Relaxed structures from a DFT study of Cu on Al's site in In3AlAs4 (P-43m)

They can include metastable forms and reference structures, such as a clean host or a free molecule. Learned potentials proposed many of the starting structures, and made any amorphous part.

A periodic cell (Al5As24CuIn18, charge -2), relaxed in r2SCAN+rVV10:
48
Lattice="-5.9727 -5.9727 5.9727 -5.9727 5.9727 5.9727 -5.9727 0 -11.9455" pbc="T T T"
As -7.399 1.425 -7.435
In -8.991 3.001 -6.058
Al -5.972 0.007 -6.001
Cu -11.94 5.964 -5.957
In -9.001 -3.012 -5.922
As -10.582 -4.6 -4.603
As -7.4 -1.415 -4.551
As -4.546 1.431 -4.55
As -13.304 4.598 -4.612
As -10.526 1.455 -4.55
In -11.893 -3.004 -3.024
In -5.971 -2.962 -2.972
In -14.962 -0.071 -2.952
In -8.972 0.021 -3.001
In -2.945 0.066 -2.96
In -12.027 2.999 -3.007
As -10.521 4.538 -1.456
As -10.528 -1.405 -1.424
As -4.509 -1.426 -1.428
As -13.401 1.421 -1.418
As -7.398 1.438 -1.436
In -8.962 -2.968 -0.002
Al -11.97 0.008 0.016
Al -5.951 0.006 -0.011
In -8.965 3 -0.004
As -13.416 -1.429 1.423
As -7.393 -1.411 1.424
As -10.521 1.437 1.439
As -4.516 1.421 1.418
As -7.404 4.532 1.45
In -2.955 -0.072 2.949
In -11.955 -2.962 2.966
In -6.026 -3.012 3.02
In -8.945 0.018 3
In -14.97 0.067 2.958
In -5.893 3.003 3.005
As -10.522 -1.418 4.546
As -4.548 -1.435 4.544
As -7.393 1.456 4.547
As -7.329 -4.611 4.606
As -13.373 1.432 4.552
As -4.617 4.605 4.608
In -8.919 -3.018 5.91
Al -11.95 0.003 5.999
Al -5.975 -0.005 5.973
In -8.934 3.002 6.047
As -7.404 -1.438 7.397
As -10.518 1.422 7.428

A periodic cell (Al5As24CuIn18), relaxed in r2SCAN+rVV10:
48
Lattice="-5.9727 -5.9727 5.9727 -5.9727 5.9727 5.9727 -5.9727 0 -11.9455" pbc="T T T"
As -7.397 -1.266 -10.514
As -7.475 1.435 -7.392
In -9 -3.095 -5.975
Al -6.031 -0.01 -5.983
In -8.992 3.082 -5.992
As -10.555 -4.702 -4.561
As -7.465 -1.466 -4.567
As -4.599 1.437 -4.575
As -10.537 1.489 -4.564
In -11.944 -3.087 -3.011
In -5.986 -2.978 -3.001
In -14.873 -0.061 -3.039
In -8.995 0.013 -3.017
In -3.037 0.031 -3.028
In -11.954 3.074 -3.009
As -10.538 -1.457 -1.467
As -13.359 1.429 -1.479
As -4.565 -1.416 -1.445
As -7.416 1.409 -1.44
As -10.513 4.566 -1.413
In -8.976 -2.983 -0.005
Al -11.942 -0.003 -0.011
Al -5.996 -0.01 0.016
In -8.96 2.977 -0.003
As -13.368 -1.412 1.448
As -10.513 1.417 1.436
As -7.415 4.568 1.42
As -7.411 -1.458 1.463
As -4.583 1.434 1.468
In -6.004 -3.085 3.002
In -11.944 -2.975 3.001
In -14.902 0.033 3.023
In -8.941 0.022 3.015
In -3.069 -0.042 3.035
In -5.968 3.074 3.008
As -7.394 -4.695 4.563
As -10.477 -1.451 4.566
As -4.606 -1.501 4.585
As -13.346 1.441 4.572
As -7.39 1.489 4.566
In -8.943 -3.084 5.959
Al -11.909 0 5.981
Al -5.977 0.016 5.975
In -8.926 3.086 5.991
Cu -5.988 5.962 5.967
As -7.359 -1.499 7.356
As -10.459 1.441 7.397
As -10.534 -1.274 10.536

A periodic cell (Al5As24CuIn18, atomic moments summing to 1.3 μB), relaxed in r2SCAN+rVV10:
48
Lattice="-5.9727 -5.9727 5.9727 -5.9727 5.9727 5.9727 -5.9727 0 -11.9455" pbc="T T T"
As -7.417 1.431 -7.408
In -8.98 -3.025 -5.97
Al -5.985 0.008 -5.975
In -8.973 3.018 -6.011
As -10.571 -4.608 -4.599
As -7.421 -1.435 -4.554
As -10.519 1.463 -4.554
As -4.541 1.435 -4.54
In -11.941 -3.028 -3.018
In -5.973 -2.97 -2.985
In -8.965 0.014 -2.996
In -2.979 0.007 -2.974
In -11.964 3.027 -3.013
As -13.382 1.437 -1.461
As -10.526 -1.432 -1.449
As -4.546 -1.421 -1.421
As -16.505 -1.338 -1.4
As -7.395 1.432 -1.431
As -10.521 4.555 -1.43
In -8.963 -2.971 -0.003
Al -11.953 0.016 -0.018
Al -5.97 0.009 0.019
In -8.957 2.991 -0.003
As -13.376 -1.42 1.415
As -1.418 -1.332 1.405
As -10.519 1.434 1.429
As -7.394 4.556 1.433
As -7.397 -1.439 1.451
As -4.54 1.436 1.452
In -11.946 -2.968 2.981
In -5.978 -3.031 3.018
In -14.941 0.006 2.97
In -8.955 0.014 2.994
In -3.006 -0.04 3.004
In -5.944 3.024 3.006
As -13.383 1.437 4.537
As -7.397 1.464 4.549
As -7.36 -4.609 4.608
As -10.505 -1.427 4.553
As -4.566 -1.443 4.566
In -8.946 -3.022 5.96
Al -11.938 0.014 5.974
Al -5.976 0.014 5.973
In -8.941 3.022 5.999
Cu -5.971 5.916 5.967
As -7.383 -1.445 7.378
As -10.498 1.432 7.411
In -8.941 -0.052 8.939

A periodic cell (Al5As24CuIn18, charge +2), relaxed in r2SCAN+rVV10:
48
Lattice="-5.9727 -5.9727 5.9727 -5.9727 5.9727 5.9727 -5.9727 0 -11.9455" pbc="T T T"
In -9.017 -0.027 -8.892
As -7.436 1.45 -7.402
In -8.974 -3.061 -5.982
Al -11.945 0.021 -5.971
Al -6.013 0.007 -5.974
In -8.974 3.043 -5.991
As -10.582 -4.658 -4.611
As -13.331 -1.471 -4.586
As -7.444 -1.445 -4.56
As -4.561 1.439 -4.554
As -10.518 1.48 -4.561
In -11.937 -3.06 -3.02
In -5.972 -2.971 -2.989
In -8.958 0.016 -2.985
In -3.015 0.002 -3.001
In -11.94 3.04 -3.016
As -10.527 -1.443 -1.46
As -13.384 1.438 -1.493
As -4.554 -1.407 -1.416
As -7.389 1.432 -1.42
As -10.529 4.576 -1.427
In -8.965 -2.978 -0.003
Al -11.951 0.021 -0.04
Al -5.971 0.013 0.041
In -8.958 2.992 -0.001
As -13.369 -1.399 1.414
As -1.433 -1.267 1.431
As -10.524 1.432 1.423
As -7.389 4.582 1.429
As -7.397 -1.45 1.463
As -4.542 1.444 1.477
In -5.973 -3.062 3.011
In -11.949 -2.968 2.985
In -14.91 0.001 3
In -8.959 0.015 2.987
In -5.972 3.037 2.996
As -7.346 -4.658 4.614
As -4.591 -1.473 4.587
As -10.482 -1.439 4.558
As -13.366 1.442 4.55
As -7.392 1.481 4.557
In -8.941 -3.056 5.968
Al -11.909 0.014 5.968
In -8.929 3.046 5.983
Cu -5.975 5.875 5.971
As -10.475 1.445 7.404
In -8.912 -0.055 8.894
As -10.531 -1.279 10.532

A periodic cell (Al5As24CuIn18, charge +2, atomic moments summing to 1.2 μB), relaxed in r2SCAN+rVV10:
48
Lattice="-5.9727 -5.9727 5.9727 -5.9727 5.9727 5.9727 -5.9727 0 -11.9455" pbc="T T T"
As -7.359 -1.344 -10.542
In -8.971 -0.011 -8.942
As -7.419 1.44 -7.407
In -8.973 -3.018 -5.986
Al -5.995 0.005 -5.971
In -8.978 3.009 -5.976
As -10.561 -4.631 -4.592
As -4.556 1.445 -4.556
As -7.423 -1.441 -4.548
As -10.514 1.444 -4.543
In -11.949 -3.024 -3.014
In -5.967 -2.978 -2.987
In -8.951 0.006 -2.982
In -3.01 0.01 -2.997
In -11.928 3.013 -2.997
As -10.518 -1.438 -1.452
As -13.383 1.436 -1.455
As -4.547 -1.41 -1.415
As -16.527 -1.338 -1.37
As -7.394 1.433 -1.424
As -10.523 4.565 -1.42
In -8.96 -2.979 -0.005
Al -11.945 0.005 -0.023
Al -5.977 0.01 0.025
In -8.959 2.984 0
As -13.367 -1.418 1.417
As -7.404 -1.433 1.442
As -10.525 1.437 1.421
As -7.397 4.575 1.432
As -4.539 1.44 1.451
In -11.947 -2.982 2.987
In -5.981 -3.017 2.994
In -14.917 -0.015 2.99
In -8.965 0.009 2.976
In -5.981 3.017 2.996
As -10.504 -1.428 4.54
As -13.372 1.437 4.541
As -7.351 -4.615 4.599
As -4.565 -1.451 4.553
As -7.397 1.456 4.551
In -8.954 -3.017 5.961
Al -11.927 0.006 5.965
Al -5.973 0.009 5.974
In -8.933 3.019 5.977
Cu -5.98 5.958 5.973
As -7.395 -1.448 7.384
As -10.506 1.437 7.404
In -8.948 -0.016 8.942

A periodic cell (Al5As24CuIn18, charge +4), relaxed in r2SCAN+rVV10:
48
Lattice="-5.9727 -5.9727 5.9727 -5.9727 5.9727 5.9727 -5.9727 0 -11.9455" pbc="T T T"
As -7.422 1.421 -7.413
In -8.963 -3.029 -5.973
Al -6.005 -0.013 -5.97
In -8.975 3.003 -5.971
As -10.572 -4.661 -4.598
As -4.571 1.437 -4.566
As -7.43 -1.436 -4.543
As -10.522 1.444 -4.55
In -11.952 -3.029 -3.005
In -8.947 0.007 -2.971
In -3.039 -0.005 -3.008
In -11.916 3.019 -2.997
In -5.98 2.976 -2.988
As -10.512 -1.449 -1.458
As -13.38 1.43 -1.454
As -4.57 -1.404 -1.41
As -7.397 1.439 -1.418
As -10.518 4.582 -1.426
As -16.557 -1.326 -1.348
In -8.969 -3.001 -0.009
Al -11.94 -0.009 -0.036
Al -6.005 0.003 0.034
Cu -0.019 0 0.011
In -8.965 2.979 0.001
As -13.367 -1.415 1.408
As -7.428 -1.447 1.447
As -1.389 -1.334 1.381
As -10.538 1.438 1.412
As -7.404 4.582 1.431
As -4.558 1.439 1.454
In -5.992 -3.023 2.993
In -14.887 -0.012 3.002
In -8.985 0.011 2.965
In -3.028 -0.01 3.002
In -11.948 2.984 2.982
In -6.003 3.025 3.006
As -10.508 -1.432 4.529
As -7.415 1.445 4.547
As -7.363 -4.662 4.609
As -4.58 -1.478 4.57
As -13.362 1.441 4.551
In -8.974 -3.018 5.964
Al -11.926 -0.005 5.958
Al -5.985 0.007 5.977
In -8.947 3.019 5.965
As -7.397 -1.468 7.387
As -10.517 1.428 7.409
In -8.955 -0.008 8.945

A periodic cell (Al5As24CuIn18, charge -1, atomic moments summing to 0.6 μB), relaxed in r2SCAN+rVV10:
48
Lattice="-5.9727 -5.9727 5.9727 -5.9727 5.9727 5.9727 -5.9727 0 -11.9455" pbc="T T T"
As -7.367 -1.316 -10.545
As -7.433 1.433 -7.409
Al -5.996 0 -5.992
In -8.987 3.046 -6.023
In -8.992 -3.05 -5.943
As -10.564 -4.647 -4.578
As -7.424 -1.439 -4.556
As -4.569 1.44 -4.567
As -10.526 1.472 -4.559
In -11.911 -3.046 -3.014
In -5.971 -2.969 -2.983
In -14.911 -0.064 -3.003
In -8.975 0.02 -3.008
In -2.989 0.054 -3
In -11.98 3.041 -3.012
As -13.378 1.431 -1.454
As -10.53 -1.424 -1.448
As -4.531 -1.415 -1.438
As -7.401 1.427 -1.437
As -10.509 4.553 -1.435
In -8.965 -2.966 -0.005
Al -11.954 0.008 -0.002
Al -5.968 0 0.005
In -8.959 2.987 -0.002
As -13.39 -1.413 1.434
As -7.393 -1.436 1.447
As -10.514 1.428 1.437
As -4.547 1.428 1.446
As -7.407 4.552 1.434
In -6.004 -3.051 3.016
In -11.948 -2.965 2.98
In -3.009 -0.051 3.001
In -8.942 0.015 3.005
In -14.931 0.056 2.992
In -5.929 3.038 3.005
As -7.366 -4.649 4.583
As -4.573 -1.467 4.568
As -10.5 -1.432 4.557
As -13.356 1.442 4.564
As -7.391 1.471 4.555
In -8.933 -3.049 5.936
Al -11.929 0.006 5.99
Al -5.976 0.006 5.975
In -8.927 3.048 6.014
Cu -5.971 5.963 5.968
As -7.377 -1.471 7.376
As -10.482 1.433 7.41
As -10.556 -1.322 10.549

A periodic cell (Al5As24CuIn18, charge +1, atomic moments summing to 0.6 μB), relaxed in r2SCAN+rVV10:
48
Lattice="-5.9727 -5.9727 5.9727 -5.9727 5.9727 5.9727 -5.9727 0 -11.9455" pbc="T T T"
As -7.466 1.439 -7.394
In -8.988 -3.08 -5.982
Al -6.028 -0.004 -5.981
In -8.991 3.062 -5.988
As -10.57 -4.681 -4.584
As -7.458 -1.459 -4.564
As -4.583 1.436 -4.568
As -10.536 1.483 -4.563
In -11.951 -3.081 -3.013
In -5.984 -2.976 -2.995
In -8.983 0.013 -3.006
In -3.033 0.01 -3.019
In -11.951 3.056 -3.01
As -10.538 -1.454 -1.467
As -13.371 1.43 -1.484
As -4.564 -1.414 -1.43
As -7.407 1.416 -1.434
As -10.523 4.569 -1.419
In -8.974 -2.978 -0.004
Al -11.946 0.006 -0.024
Al -5.989 -0.001 0.027
In -8.96 2.98 -0.002
As -13.37 -1.408 1.429
As -1.434 -1.269 1.435
As -10.52 1.422 1.432
As -7.404 4.574 1.423
As -7.408 -1.457 1.464
As -4.572 1.438 1.474
In -5.99 -3.078 3.006
In -11.949 -2.976 2.992
In -14.903 0.009 3.014
In -8.951 0.017 3.004
In -3.066 -0.037 3.043
In -5.976 3.055 3.005
As -7.377 -4.677 4.59
As -4.604 -1.492 4.586
As -10.485 -1.448 4.56
As -13.36 1.441 4.564
As -7.395 1.483 4.565
In -8.953 -3.072 5.966
Al -11.909 0.006 5.976
Al -5.98 0.014 5.975
In -8.931 3.065 5.988
Cu -5.986 5.924 5.97
As -7.362 -1.492 7.356
As -10.466 1.438 7.403
In -8.903 -0.062 8.903
As -10.536 -1.277 10.532

A periodic cell (Al5As24CuIn18, charge +1, atomic moments summing to 1.8 μB), relaxed in r2SCAN+rVV10:
48
Lattice="-5.9727 -5.9727 5.9727 -5.9727 5.9727 5.9727 -5.9727 0 -11.9455" pbc="T T T"
As -7.417 1.432 -7.41
In -8.976 -3.006 -5.966
Al -5.99 0.001 -5.972
In -8.987 3 -5.983
As -10.568 -4.608 -4.592
As -7.417 -1.434 -4.542
As -10.523 1.435 -4.544
As -4.551 1.432 -4.546
In -11.949 -3.009 -3.008
In -5.977 -2.987 -2.987
In -8.961 0.003 -2.981
In -2.997 0 -2.983
In -11.95 3.003 -3.002
In -5.981 2.986 -2.99
As -10.522 -1.438 -1.442
As -4.555 -1.423 -1.42
As -13.392 1.433 -1.442
As -7.402 1.431 -1.426
As -10.527 4.554 -1.429
In -8.967 -2.988 -0.006
Al -11.956 -0.001 -0.016
Al -5.983 0.002 0.017
Cu -0.015 -0.002 0.006
In -8.966 2.982 -0.004
As -13.382 -1.427 1.419
As -7.413 -1.441 1.438
As -1.398 -1.377 1.384
As -10.53 1.43 1.423
As -4.544 1.434 1.443
As -7.408 4.552 1.43
In -5.988 -3.009 3.004
In -14.939 -0.003 2.977
In -8.972 0.001 2.978
In -2.991 -0.018 2.983
In -5.983 3.004 3.002
As -10.516 -1.434 4.539
As -13.383 1.43 4.539
As -7.414 1.435 4.543
As -7.366 -4.609 4.591
As -4.558 -1.446 4.551
In -8.957 -3.009 5.962
Al -11.946 -0.003 5.969
Al -5.983 0.002 5.974
In -8.951 2.999 5.978
As -7.41 -1.442 7.397
As -10.523 1.429 7.409
In -8.975 -0.017 8.963
As -10.579 -1.366 10.573

A periodic cell (Al5As24CuIn18, charge +3, atomic moments summing to 0.6 μB), relaxed in r2SCAN+rVV10:
48
Lattice="-5.9727 -5.9727 5.9727 -5.9727 5.9727 5.9727 -5.9727 0 -11.9455" pbc="T T T"
In -9.003 -0.013 -8.91
As -7.425 1.443 -7.405
In -8.96 -3.037 -5.981
Al -11.945 0.018 -5.969
Al -6.007 0.004 -5.97
In -8.971 3.034 -5.977
As -10.569 -4.659 -4.607
As -4.563 1.446 -4.563
As -10.515 1.469 -4.554
As -7.433 -1.437 -4.549
In -11.937 -3.043 -3.014
In -5.972 -2.982 -2.989
In -8.948 0.016 -2.977
In -3.03 0.001 -3.01
In -11.926 3.033 -3.004
As -10.518 -1.439 -1.46
As -13.381 1.433 -1.473
As -4.559 -1.405 -1.416
As -7.386 1.438 -1.419
As -10.522 4.581 -1.423
In -8.964 -2.979 -0.005
Al -11.94 0.012 -0.036
Al -5.981 0.009 0.036
In -8.96 2.983 -0.002
As -13.361 -1.4 1.415
As -1.409 -1.3 1.407
As -10.526 1.436 1.421
As -7.399 4.587 1.425
As -7.404 -1.445 1.457
As -4.543 1.438 1.465
In -11.944 -2.978 2.986
In -5.978 -3.042 3.004
In -14.895 -0.003 3.006
In -8.965 0.013 2.976
In -5.991 3.029 2.989
As -10.488 -1.433 4.547
As -7.354 -4.659 4.606
As -4.582 -1.474 4.577
As -13.362 1.447 4.556
As -7.398 1.467 4.552
In -8.954 -3.038 5.967
Al -11.915 0.007 5.963
In -8.935 3.034 5.971
Cu -5.978 5.917 5.974
As -7.369 -1.472 7.369
As -10.491 1.437 7.407
In -8.924 -0.032 8.914
As -10.558 -1.305 10.557

A periodic cell (Al11As48CuIn36, atomic moments summing to 1.3 μB), relaxed in r2SCAN+rVV10:
96
Lattice="5.9727 11.9455 5.9727 5.9727 5.9727 -11.9455 -5.9727 11.9455 -5.9727" pbc="T T T"
As 1.385 19.269 -16.53
In 2.976 11.968 -14.938
In 2.973 17.964 -14.943
As 4.55 13.371 -13.365
As 1.434 16.494 -13.381
As 4.554 19.346 -13.36
As 4.549 25.342 -13.365
In 2.983 14.935 -11.95
Al 5.974 11.932 -11.939
Al -0.007 11.95 -11.938
Al 0.005 17.912 -11.947
Al 5.974 17.913 -11.939
In 2.989 20.91 -11.948
Al 5.972 23.902 -11.94
As 4.542 10.498 -10.521
As 1.426 13.377 -10.515
As 7.397 13.382 -10.517
As -1.433 16.495 -10.51
As 4.539 16.492 -10.512
As 1.424 19.356 -10.521
As 7.387 19.359 -10.526
As 4.535 22.478 -10.512
As 7.395 25.342 -10.519
In 5.996 8.925 -8.989
In 0.006 8.963 -8.962
In 2.99 11.943 -8.965
In 8.96 11.966 -8.953
In -0.005 14.935 -8.952
In 5.979 14.942 -8.953
In 2.987 17.933 -8.959
In 5.971 20.917 -8.958
In 2.981 23.908 -8.956
In 5.94 26.911 -8.974
In 8.969 17.99 -8.941
As 4.55 7.399 -7.402
As 1.43 10.523 -7.402
As 7.402 10.515 -7.414
As -1.431 13.373 -7.39
As 4.55 13.373 -7.403
As 1.43 16.498 -7.402
As 7.416 16.508 -7.406
As 4.55 19.351 -7.397
As 1.426 22.465 -7.403
As 7.396 22.481 -7.401
As 4.539 25.326 -7.39
As 10.565 19.288 -7.343
In 2.979 2.99 -5.96
Al 0.004 5.974 -5.974
In 2.988 8.961 -5.976
Al -0.005 11.94 -5.962
Al 5.974 11.941 -5.976
In 2.985 14.931 -5.974
Al -0.006 17.915 -5.965
Al 5.975 17.915 -5.968
In 2.988 20.908 -5.972
In 8.974 20.888 -6.026
In -3.018 14.899 -5.944
In 8.983 14.976 -5.949
As 7.4 13.387 -4.554
As 10.573 16.545 -4.579
As 7.412 19.353 -4.557
As 1.428 7.402 -4.543
As -1.438 10.52 -4.533
As 4.539 10.524 -4.54
As 1.423 13.383 -4.545
As -1.443 16.489 -4.537
As 4.538 16.491 -4.541
As 1.417 19.361 -4.54
As 4.532 22.468 -4.531
In 2.977 5.97 -2.975
In -0.006 8.962 -2.985
In 5.968 8.959 -2.983
In 2.983 11.959 -2.981
In -0.004 14.938 -2.978
In 5.969 14.933 -2.981
In 2.985 17.934 -2.985
In 8.98 17.912 -3.011
In 0.022 20.95 -2.954
In 2.959 23.885 -2.957
As 1.421 4.526 -1.425
As 4.54 7.402 -1.417
As 1.43 10.52 -1.428
As 4.545 13.377 -1.418
As 1.429 16.505 -1.431
As 7.409 16.492 -1.435
As 4.554 19.351 -1.428
As 1.393 22.516 -1.362
In 2.99 8.97 0.012
Al 5.973 11.942 0.01
In 2.983 14.943 0.004
In 2.972 20.934 -0.027
As 7.384 13.38 1.447
As 4.541 16.505 1.431
As 4.536 10.535 1.451
In 5.915 14.913 3.012
Cu 5.968 11.935 5.967

A periodic cell (Al11As48CuIn36, charge -1, atomic moments summing to 0.6 μB), relaxed in r2SCAN+rVV10:
96
Lattice="5.9727 11.9455 5.9727 5.9727 5.9727 -11.9455 -5.9727 11.9455 -5.9727" pbc="T T T"
As 1.367 19.288 -16.538
In 2.956 17.976 -14.958
In 2.976 11.961 -14.938
In 2.993 23.904 -14.92
As 4.549 13.365 -13.365
As 1.43 16.491 -13.391
As 4.55 19.336 -13.365
As 4.546 25.329 -13.371
In 2.979 14.933 -11.956
Al 0.003 17.905 -11.95
In 2.992 20.907 -11.951
Al 5.974 11.925 -11.937
Al 5.973 17.912 -11.94
Al 5.971 23.899 -11.942
As 4.543 10.499 -10.513
As 1.425 13.371 -10.516
As 7.397 13.373 -10.518
As -1.434 16.486 -10.511
As 4.541 16.483 -10.514
As 1.425 19.35 -10.523
As 7.393 19.344 -10.522
As 4.536 22.472 -10.512
As 7.396 25.333 -10.519
In 6.033 8.94 -8.983
In 2.993 11.934 -8.964
In 2.989 17.924 -8.961
In 5.976 20.91 -8.961
In 2.981 23.902 -8.955
In 5.934 26.903 -8.984
In -0.017 14.915 -8.949
In 5.984 14.934 -8.948
In 8.986 17.979 -8.929
As 4.563 7.401 -7.411
As 1.428 10.515 -7.401
As 7.402 10.528 -7.397
As -1.448 13.37 -7.377
As 4.549 13.367 -7.399
As 1.428 16.485 -7.411
As 7.418 16.494 -7.406
As 4.553 19.346 -7.398
As 1.425 22.461 -7.402
As 7.393 22.477 -7.4
As 4.543 25.32 -7.39
As 10.567 19.285 -7.339
Al 0.009 5.967 -5.978
In 2.992 8.947 -5.982
Al -0.011 11.933 -5.963
Al 5.973 11.938 -5.964
In 2.986 14.925 -5.974
Al 0.003 17.906 -5.97
Al 5.984 17.907 -5.972
In 2.991 20.904 -5.969
In 8.989 20.889 -6.032
Al 5.962 23.886 -5.961
In -3.02 14.907 -5.908
In 8.985 14.955 -5.94
As 10.572 16.52 -4.606
As 1.424 19.347 -4.554
As 7.417 19.352 -4.563
As 1.426 7.399 -4.542
As -1.452 10.517 -4.539
As 4.532 10.516 -4.539
As 1.419 13.378 -4.544
As 7.392 13.38 -4.547
As -1.432 16.497 -4.54
As 4.541 16.487 -4.543
As 4.524 22.47 -4.519
In 2.975 5.961 -2.974
In -0.016 8.961 -2.99
In 5.968 8.952 -2.983
In 2.979 11.953 -2.979
In -0.009 14.935 -2.977
In 5.974 14.933 -2.978
In 2.986 17.928 -2.986
In 9.005 17.908 -3.03
In 0.035 20.923 -2.962
In 5.979 20.896 -2.993
In 2.936 23.872 -2.935
As 1.425 4.524 -1.423
As 4.543 7.393 -1.42
As 1.426 10.511 -1.429
As 4.544 13.375 -1.418
As 1.428 16.5 -1.431
As 7.424 16.497 -1.442
As 4.555 19.343 -1.426
As 1.359 22.485 -1.366
In 2.993 8.962 0.014
Al 5.968 11.935 0.015
In 2.98 14.938 0.007
In 8.949 14.922 0.011
In 2.961 20.925 -0.041
Cu 0.002 23.885 0
As 4.536 10.52 1.449
As 4.544 16.5 1.427
As 7.378 13.376 1.451
In 5.91 14.912 3.025

A periodic cell (Al11As48CuIn36, charge +1, atomic moments summing to 1.9 μB), relaxed in r2SCAN+rVV10:
96
Lattice="5.9727 11.9455 5.9727 5.9727 5.9727 -11.9455 -5.9727 11.9455 -5.9727" pbc="T T T"
In 2.968 17.956 -14.948
As 4.549 13.368 -13.367
As 1.432 16.494 -13.389
As 4.549 25.331 -13.366
In 2.985 14.932 -11.951
Al 0.001 11.943 -11.94
Al 0.001 17.91 -11.95
Al 5.971 17.909 -11.943
In 2.986 20.899 -11.947
Al 5.972 23.891 -11.943
Cu 5.97 29.847 -11.94
As 4.55 10.495 -10.515
As 1.43 13.375 -10.514
As 7.397 13.374 -10.519
As -1.431 16.491 -10.511
As 4.538 16.489 -10.511
As 1.423 19.346 -10.522
As 7.395 19.349 -10.521
As 4.542 22.46 -10.518
As 7.392 25.335 -10.519
In 5.999 8.932 -8.973
In 0.003 8.96 -8.957
In 2.992 11.939 -8.963
In 8.96 11.955 -8.956
In -0.004 14.932 -8.954
In 5.976 14.933 -8.96
In 2.983 17.926 -8.961
In 0 20.9 -8.958
In 5.97 20.902 -8.958
In 2.984 23.89 -8.962
In 5.944 26.9 -8.973
In 8.97 17.95 -8.944
As 4.548 7.394 -7.408
As 1.434 10.517 -7.4
As 7.41 10.515 -7.406
As -1.434 13.368 -7.396
As 4.549 13.372 -7.401
As 1.434 16.492 -7.401
As 7.415 16.492 -7.402
As 4.545 19.343 -7.395
As 1.426 22.462 -7.404
As 7.404 22.458 -7.403
As 4.537 25.314 -7.396
In 2.985 2.987 -5.966
Al 0 5.972 -5.966
In 2.992 8.957 -5.976
Al -0.007 11.937 -5.969
Al 5.97 11.934 -5.975
In 2.984 14.927 -5.973
Al -0.005 17.91 -5.972
Al 5.977 17.912 -5.971
In 2.982 20.903 -5.976
In 8.979 20.881 -5.997
In -3.003 14.904 -5.946
In 8.974 14.949 -5.949
As -4.598 13.316 -4.597
As 10.552 16.539 -4.584
As 1.429 7.403 -4.54
As -1.446 10.519 -4.537
As 4.541 10.516 -4.536
As 1.424 13.371 -4.548
As 7.396 13.371 -4.548
As -1.435 16.488 -4.535
As 4.538 16.49 -4.544
As 1.422 19.347 -4.544
As 7.409 19.344 -4.546
As 4.538 22.456 -4.542
In -2.991 5.983 -2.989
In 2.982 5.968 -2.979
In -0.005 8.96 -2.984
In 2.983 11.95 -2.986
In -0.003 14.926 -2.987
In 5.966 14.928 -2.988
In 2.979 17.918 -2.986
In 8.971 17.898 -2.997
In 0.019 20.925 -2.965
In 2.97 23.872 -2.968
As 1.429 4.523 -1.423
As 4.543 7.4 -1.422
As 1.432 10.516 -1.429
As -1.422 13.373 -1.421
As 4.549 13.367 -1.425
As 1.425 16.486 -1.428
As 7.395 16.482 -1.429
As 4.542 19.343 -1.43
As 1.381 22.515 -1.384
Al 0.002 5.957 0.003
In 2.986 8.958 0.006
Al 5.971 11.937 0.008
In 2.986 14.927 -0.002
In 2.966 20.927 -0.023
As 4.539 10.52 1.446
As 7.396 13.369 1.439
As 4.538 16.484 1.434
In 5.949 14.909 3.006
As 4.598 13.309 4.599

A periodic cell (Al11As48CuIn36, charge -2), relaxed in r2SCAN+rVV10:
96
Lattice="5.9727 11.9455 5.9727 5.9727 5.9727 -11.9455 -5.9727 11.9455 -5.9727" pbc="T T T"
As 1.425 16.49 -13.398
In 2.975 14.937 -11.966
Al -0.004 17.91 -11.965
In 2.991 20.911 -11.951
Cu 5.978 29.846 -11.938
As 4.549 10.493 -10.522
As 1.431 13.37 -10.52
As -1.43 16.486 -10.522
As 4.548 16.479 -10.522
As 1.427 19.342 -10.525
As 4.55 22.469 -10.518
In 6.034 8.926 -8.992
In 2.996 11.927 -8.974
In -0.018 14.911 -8.957
In 2.993 17.918 -8.964
In 0.003 20.901 -8.957
In 5.984 20.909 -8.962
In 2.988 23.896 -8.952
In 5.911 26.905 -8.991
In 5.993 14.939 -8.947
As 4.548 7.395 -7.425
As 1.425 10.512 -7.405
As 7.396 10.526 -7.396
As -1.452 13.368 -7.399
As 4.545 13.368 -7.405
As 1.429 16.479 -7.413
As 7.43 16.488 -7.398
As 4.556 19.341 -7.401
As 1.429 22.46 -7.393
As 7.405 22.468 -7.399
As 4.549 25.314 -7.389
In 2.99 8.938 -5.992
Al -0.018 11.938 -5.978
Al 5.971 11.941 -5.962
In 2.99 14.928 -5.971
Al 0.011 17.913 -5.977
Al 6 17.913 -5.972
In 3 20.901 -5.966
In 8.996 20.867 -6.037
Al 5.975 23.882 -5.976
In -3.018 14.898 -5.913
In 8.995 14.96 -5.908
As -1.452 10.518 -4.55
As -4.603 13.318 -4.603
As -1.422 16.499 -4.551
As 10.573 16.54 -4.596
As 1.432 19.339 -4.553
As 1.426 7.398 -4.542
As 4.534 10.507 -4.545
As 1.421 13.37 -4.547
As 7.394 13.367 -4.542
As 4.554 16.488 -4.546
As 7.43 19.34 -4.548
As 4.559 22.463 -4.545
In 2.973 5.954 -2.978
In -0.02 8.965 -3
In 2.983 11.945 -2.981
In -3.023 12.004 -3.025
In -0.005 14.939 -2.983
In 5.981 14.929 -2.974
In -2.969 17.929 -2.971
In 2.996 17.924 -2.987
In 8.992 17.852 -3.018
In 0.066 20.933 -2.953
In 5.984 20.883 -3.003
In 2.956 23.824 -2.956
As 1.425 4.52 -1.425
As -1.429 7.394 -1.431
As 4.542 7.395 -1.429
As 1.425 10.506 -1.427
As -1.426 13.367 -1.427
As 4.545 13.369 -1.419
As 1.43 16.496 -1.425
As 7.402 16.49 -1.415
As 4.558 19.341 -1.425
As -1.422 19.371 -1.424
As 1.378 22.514 -1.374
In 2.956 20.933 -0.065
Al 0 5.953 -0.001
In 3 8.966 0.019
Al 0.001 11.946 0
Al 5.974 11.94 0.025
In 2.985 14.936 0.01
In 8.945 14.91 0.01
Al 0.004 17.94 0.002
Al 5.971 17.909 0.001
As 1.429 7.394 1.429
As 1.427 13.365 1.426
As 4.548 16.495 1.43
As 1.428 19.373 1.426
As 4.549 10.516 1.455
As 7.398 13.367 1.456
In 3.027 12.007 3.025
In 5.911 14.895 3.021
In 2.971 17.926 2.97
As 4.609 13.312 4.607
